Relaxed structures: P4/nmm LaCuOS(102) on Pnma Sb2S3(100)

1 cell of LaCuOS(102) on 1 of Sb2S3(100), with [010] along [010]; the film is strained by −3.2% and −3.3% in the plane and +3.0% along its normal. The learned potential PET-MAD placed the film on the substrate, for up to three pairs of terminations. DFT then relaxed up to 6 Å on each side of the interface, with the rest of the substrate held and the rest of the film rigid, and the same atoms of each slab alone.

The interface (14 Cu, 14 La, 14 O, 38 S and 16 Sb atoms), relaxed in r2SCAN+rVV10:
96
Lattice="3.8389 0 0 0 11.2201 0 0 0 56" pbc="T T F"
S 0.951 2.081 6.594
Sb 2.872 0.428 7.284
S 2.871 4.945 7.335
S 0.956 9.772 8.411
Sb 0.952 3.829 8.522
Sb 2.875 7.598 9.271
S 2.874 1.307 9.554
S 0.954 6.249 10.306
Sb 0.949 10.801 10.647
S 2.873 9.023 11.322
S 0.96 3.47 12.325
Sb 2.879 5.224 12.977
S 2.879 0.681 13.248
S 0.96 6.979 14.097
Sb 0.96 1.948 14.342
Sb 2.879 9.272 14.998
S 2.879 4.241 15.242
S 0.96 10.539 16.091
Sb 0.96 5.997 16.363
S 2.879 7.751 17.015
S 0.96 2.14 18.046
Sb 2.879 0.387 18.698
S 2.879 4.929 18.97
S 0.96 9.851 19.819
Sb 0.96 3.662 20.064
Sb 2.879 7.558 20.719
S 2.879 1.369 20.964
S 0.96 6.291 21.813
Sb 0.96 10.834 22.084
S 2.879 9.08 22.737
S 0.952 3.41 23.763
Sb 2.872 5.23 24.364
S 2.872 0.684 24.768
S 0.952 6.92 25.441
Sb 0.953 2.014 25.831
Sb 2.869 9.406 26.312
S 2.871 4.224 26.634
S 0.95 10.539 27.578
Sb 0.952 5.982 27.759
S 2.87 7.72 28.26
O 2.863 1.315 29.718
S 2.864 4.592 30.457
Cu 2.863 6.856 30.479
La 2.863 10.281 30.528
La 0.944 2.217 30.583
S 0.944 7.878 31.193
O 0.944 0.051 31.338
Cu 0.944 5.479 31.579
Cu 2.863 4.318 32.883
O 2.863 9.974 32.858
S 2.862 2.064 33.417
La 2.862 7.721 33.615
La 0.943 10.915 33.761
S 0.943 5.263 33.943
Cu 0.943 2.966 34.494
O 0.943 8.725 34.5
Cu 2.864 1.76 35.899
O 2.862 7.33 35.92
S 2.863 10.691 36.468
La 2.863 5.101 36.562
La 0.942 8.285 36.808
S 0.943 2.689 36.902
Cu 0.944 0.395 37.476
O 0.944 6.05 37.451
O 2.862 4.708 38.9
Cu 2.864 10.358 38.879
S 2.863 8.069 39.448
La 2.863 2.479 39.542
La 0.942 5.663 39.788
S 0.943 0.067 39.882
O 0.944 3.428 40.431
Cu 0.944 8.993 40.456
O 2.862 2.086 41.88
Cu 2.864 7.736 41.859
S 2.863 5.447 42.428
La 2.863 11.077 42.522
La 0.942 3.041 42.768
S 0.943 8.665 42.862
O 0.944 0.806 43.411
Cu 0.944 6.371 43.436
Cu 2.864 5.126 44.845
O 2.863 10.672 44.851
S 2.865 2.827 45.335
La 2.863 8.434 45.469
La 0.941 0.429 45.717
S 0.945 6.083 45.838
Cu 0.944 3.816 46.376
O 0.944 9.392 46.383
Cu 2.865 2.638 47.68
O 2.865 8.037 47.838
S 2.866 0.192 48.472
La 2.864 5.861 48.626
S 0.946 3.548 48.746
La 0.944 9.014 48.657
Cu 0.947 1.295 48.787
O 0.947 6.815 49.462

The strained slab of P4/nmm LaCuOS(102) alone (14 Cu, 14 La, 14 O and 14 S atoms), relaxed in r2SCAN+rVV10:
56
Lattice="3.8389 0 0 0 11.2201 0 0 0 33.6" pbc="T T F"
O 2.859 1.288 6.957
S 2.859 4.578 7.696
Cu 2.859 6.824 7.656
La 0.939 2.248 7.804
La 2.859 10.314 7.792
S 0.94 7.922 7.947
O 0.939 0.078 8.598
Cu 0.939 5.479 8.741
Cu 2.858 4.308 10.062
O 2.859 9.949 10.06
S 2.858 2.045 10.612
La 2.859 7.69 10.738
La 0.939 10.912 10.979
S 0.939 5.291 11.115
Cu 0.939 2.991 11.613
O 0.939 8.674 11.607
Cu 2.86 1.747 13.034
O 2.859 7.316 13.055
S 2.859 10.678 13.603
La 2.859 5.087 13.697
La 0.939 8.271 13.943
S 0.939 2.675 14.037
Cu 0.941 0.382 14.611
O 0.94 6.037 14.586
O 2.859 4.694 16.035
Cu 2.86 10.345 16.014
S 2.859 8.056 16.583
La 2.859 2.465 16.677
La 0.939 5.649 16.923
S 0.939 0.053 17.017
O 0.94 3.415 17.566
Cu 0.941 8.98 17.591
O 2.859 2.072 19.015
Cu 2.86 7.723 18.994
S 2.859 5.434 19.563
La 2.859 11.063 19.657
La 0.939 3.027 19.903
S 0.939 8.651 19.997
O 0.94 0.793 20.546
Cu 0.941 6.358 20.571
Cu 2.86 5.113 21.98
O 2.859 10.658 21.986
S 2.861 2.813 22.47
La 2.859 8.421 22.604
La 0.937 0.415 22.852
S 0.941 6.07 22.973
Cu 0.94 3.802 23.511
O 0.94 9.378 23.518
Cu 2.861 2.624 24.815
O 2.861 8.024 24.973
S 2.863 0.179 25.608
La 2.861 5.847 25.761
La 0.94 9.001 25.792
Cu 0.943 1.282 25.922
S 0.942 3.535 25.881
O 0.943 6.801 26.597
